Relaxed point defects in Dy4Cu3Ga (Im-3m)

Each is one defect in a periodic cell, named by the atoms that it adds and removes. Nearby atoms may have rearranged, and its site needn't be the most stable one. Unless it was free, the lattice is the bulk crystal's, which may come from another functional.

One Dy vacancy (Cu18Dy23Ga6), relaxed in r2SCAN:
47
Lattice="-6.9527 0 6.9527 3.4763 -10.429 3.4763 13.9054 -20.858 13.9054" pbc="T T T"
Dy 1.722 -5.08 1.722
Cu 3.288 -6.778 3.288
Cu 0.047 -3.31 3.422
Dy 2.021 -8.655 5.241
Dy 1.662 -5.209 5.181
Dy 5.257 -11.892 5.257
Ga 6.953 -13.905 6.953
Cu 0.037 -10.348 6.99
Ga 0.004 -7.022 6.957
Cu -3.531 -3.31 7
Cu 3.322 -10.641 7.095
Dy 8.649 -15.919 8.649
Dy -1.771 -5.209 8.615
Dy 1.747 -12.232 8.7
Dy 1.738 -8.691 8.691
Dy 5.248 -12.172 8.767
Dy -1.711 -8.655 8.973
Cu 0.143 -10.641 10.274
Cu 7.007 -14.071 10.382
Cu 3.476 -13.905 10.429
Ga 10.48 -17.32 10.48
Cu 10.617 -21.033 10.617
Cu 6.81 -17.169 10.584
Dy 8.664 -19.155 11.885
Dy 12.183 -22.731 12.183
Dy 12.167 -19.12 12.167
Dy 5.206 -15.578 12.158
Dy 1.814 -12.172 12.2
Cu 3.631 -17.169 13.763
Cu 13.905 -24.334 13.905
Ga 13.854 -20.92 13.854
Ga 6.948 -20.789 13.901
Cu 10.446 -20.726 13.877
Cu 6.915 -17.463 13.868
Cu 3.429 -14.071 13.96
Dy 12.123 -22.584 15.625
Dy 4.932 -19.155 15.617
Dy 8.691 -19.12 15.644
Dy 12.186 -26.084 15.688
Dy 8.702 -22.57 15.655
Cu 13.934 -27.943 17.364
Ga 10.429 -24.334 17.382
Cu 6.924 -20.726 17.399
Dy 8.735 -26.084 19.138
Dy 12.156 -26.099 19.108
Dy 8.672 -22.584 19.075
Cu 10.412 -27.943 20.886

One Cu vacancy (Cu17Dy24Ga6), relaxed in r2SCAN:
47
Lattice="-6.9527 0 6.9527 3.4763 -10.429 3.4763 13.9054 -20.858 13.9054" pbc="T T T"
Ga -0.002 0.001 0
Dy 1.741 -5.21 1.742
Cu 0 -3.467 3.476
Dy 1.742 -8.696 5.208
Dy 5.206 -8.697 5.212
Ga 6.951 -13.906 6.953
Cu 3.476 -10.453 6.953
Cu 0.011 -10.422 6.953
Cu 6.942 -10.422 6.952
Ga 0.008 -6.953 6.954
Cu -3.476 -3.489 6.953
Dy 5.219 -15.638 8.684
Dy 8.683 -15.637 8.688
Dy 1.737 -12.165 8.696
Dy 5.215 -12.167 8.691
Dy -1.743 -8.696 8.693
Dy 1.746 -8.697 8.693
Ga 10.421 -17.382 10.428
Cu 3.487 -13.912 10.43
Cu 6.953 -13.881 10.429
Cu 0 -10.403 10.429
Cu -3.477 -6.953 10.402
Dy 8.687 -19.125 12.174
Dy 12.17 -19.124 12.171
Dy 1.733 -15.638 12.169
Dy 5.223 -15.637 12.17
Dy -1.737 -12.165 12.162
Dy 1.738 -12.167 12.167
Cu 13.895 -24.341 13.905
Ga 6.954 -20.857 13.905
Cu 10.429 -20.868 13.905
Cu 3.476 -17.382 13.905
Cu 6.953 -17.382 13.932
Cu 3.476 -13.932 13.905
Dy 8.689 -22.598 15.648
Dy 12.167 -22.596 15.644
Dy 5.219 -19.125 15.641
Dy 8.688 -19.124 15.639
Dy 12.163 -26.067 15.65
Cu 13.905 -27.811 17.382
Ga 10.431 -24.335 17.382
Cu 6.953 -20.845 17.382
Dy 8.696 -26.067 19.118
Dy 12.165 -26.068 19.116
Dy 5.216 -22.598 19.115
Dy 8.691 -22.596 19.12
Cu 10.429 -27.811 20.858

One Ga vacancy (Cu18Dy24Ga5), relaxed in r2SCAN:
47
Lattice="-6.9527 0 6.9527 3.4763 -10.429 3.4763 13.9054 -20.858 13.9054" pbc="T T T"
Dy 1.738 -5.215 1.738
Cu 3.476 -6.879 3.476
Cu 0.003 -3.461 3.464
Cu -3.476 0 3.476
Dy 5.203 -12.16 5.203
Dy 1.759 -8.701 5.193
Dy 5.203 -8.698 5.203
Dy -1.738 -5.215 5.215
Dy 1.722 -5.217 5.231
Ga 6.953 -13.945 6.953
Cu 3.476 -10.429 7.008
Cu 6.953 -10.429 6.953
Ga 0 -6.975 6.953
Cu -3.488 -3.461 6.956
Dy 8.691 -15.644 8.691
Dy 1.738 -12.176 8.691
Dy 5.223 -12.176 8.682
Dy -1.759 -8.701 8.712
Dy 1.738 -8.682 8.691
Dy -1.722 -5.217 8.674
Cu 6.956 -17.397 10.417
Ga 10.429 -17.342 10.429
Cu 3.476 -13.888 10.429
Cu 6.965 -13.89 10.426
Cu 0.055 -10.429 10.429
Ga 3.476 -10.429 10.429
Dy 12.178 -22.589 12.178
Dy 8.7 -19.111 12.158
Dy 12.178 -19.127 12.178
Dy 5.215 -15.644 12.167
Dy 1.729 -12.176 12.176
Cu 13.905 -24.408 13.905
Cu 10.374 -20.858 13.905
Cu 3.464 -17.397 13.908
Cu 6.953 -17.399 13.905
Cu 3.473 -13.89 13.917
Dy 8.691 -22.605 15.644
Dy 12.188 -22.586 15.622
Dy 8.691 -19.111 15.644
Dy 12.151 -26.07 15.66
Dy 5.206 -19.111 15.652
Cu 6.953 -20.858 17.327
Cu 13.917 -27.826 17.379
Ga 10.429 -24.312 17.382
Dy 8.707 -26.07 19.103
Dy 8.67 -22.586 19.141
Cu 10.426 -27.826 20.87
